Relaxed structures: I41/amd Sn(110) on I4/mcm Hf2Ge(101)

4 cells of Sn(110) on 2 of Hf2Ge(101), with [001] along [010]; the film is strained by +3.2% and +2.0% in the plane and −1.6% along its normal. The learned potential PET-MAD placed the film on the substrate, for up to three pairs of terminations. DFT then relaxed up to 6 Å on each side of the interface, with the rest of the substrate held and the rest of the film rigid, and the same atoms of each slab alone.

The interface (Ge12Hf24Sn24), relaxed in r2SCAN+rVV10:
60
Lattice="-4.0476 5.1824 0 -6.6354 -5.1824 0 0 0 35.84" pbc="T T F"
Hf -6.169 -2.045 6.701
Hf -4.875 3.137 6.701
Ge -6.207 -4.749 6.765
Ge -4.913 0.433 6.765
Hf -7.628 1.109 7.424
Hf -2.286 1.109 7.424
Hf -8.828 -1.426 8.562
Hf -3.487 -1.426 8.562
Ge -6.137 -0.604 9.016
Ge -0.796 -0.604 9.016
Hf -6.019 -3.396 9.365
Hf -4.726 1.787 9.365
Hf -7.568 1.135 10.667
Hf -2.227 1.135 10.667
Ge -7.448 -1.647 11.04
Ge -6.154 3.536 11.04
Hf -4.777 -0.854 11.441
Hf -3.483 4.329 11.441
Hf -6.066 -3.441 12.711
Hf -4.775 1.747 12.708
Ge -7.448 2.515 13.11
Ge -2.106 2.515 13.107
Hf -7.339 -0.263 13.509
Hf -1.994 -0.262 13.502
Hf -4.806 -0.911 14.763
Hf -3.514 4.272 14.759
Ge -4.718 -3.671 15.195
Ge -3.439 1.512 15.173
Hf -7.374 -2.897 15.534
Hf -6.09 2.299 15.538
Hf -7.38 -0.263 16.779
Hf -2.066 -0.222 16.786
Ge -10.115 0.365 17.22
Ge -4.791 0.411 17.213
Hf -4.597 -2.31 17.621
Hf -3.304 2.859 17.61
Sn -7.288 -2.766 18.666
Sn -5.99 2.645 18.672
Sn -8.47 0.131 19.494
Sn -3.203 0.363 19.52
Sn -5.647 -0.827 20.679
Sn -3.562 3.269 20.789
Sn -7.565 2.285 21.336
Sn -0.915 0.815 21.409
Sn -7.758 -1.668 22.965
Sn -3.337 -0.294 23.171
Sn -5.127 2.17 23.16
Sn -9.362 0.845 23.31
Sn -4.475 -2.247 25.187
Sn -6.499 0.344 25.187
Sn -2.169 1.64 25.187
Sn -4.193 4.231 25.187
Sn -6.637 -2.904 27.282
Sn -2.308 -1.608 27.282
Sn -8.661 -0.313 27.282
Sn -4.332 0.983 27.282
Sn -5.492 -0.952 29.217
Sn -1.163 0.344 29.217
Sn -7.516 1.639 29.217
Sn -3.186 2.935 29.217

The strained slab of I41/amd Sn(110) alone (Sn24), relaxed in r2SCAN+rVV10:
24
Lattice="-4.0476 5.1824 0 -6.6354 -5.1824 0 0 0 23.04" pbc="T T F"
Sn -7.544 -2.433 6.41
Sn -3.212 -1.138 6.409
Sn -9.566 0.158 6.411
Sn -5.237 1.455 6.411
Sn -5.738 -0.917 8.267
Sn -1.41 0.379 8.269
Sn -7.763 1.675 8.269
Sn -3.433 2.971 8.27
Sn -6.102 -3.844 10.512
Sn -8.124 -1.254 10.512
Sn -3.795 0.043 10.512
Sn -5.82 2.634 10.512
Sn -4.534 -2.136 12.496
Sn -6.558 0.455 12.496
Sn -2.228 1.75 12.496
Sn -4.252 4.342 12.496
Sn -6.696 -2.793 14.591
Sn -2.367 -1.498 14.591
Sn -8.72 -0.202 14.591
Sn -4.391 1.094 14.591
Sn -5.551 -0.841 16.527
Sn -1.222 0.454 16.527
Sn -7.575 1.75 16.527
Sn -3.245 3.045 16.527
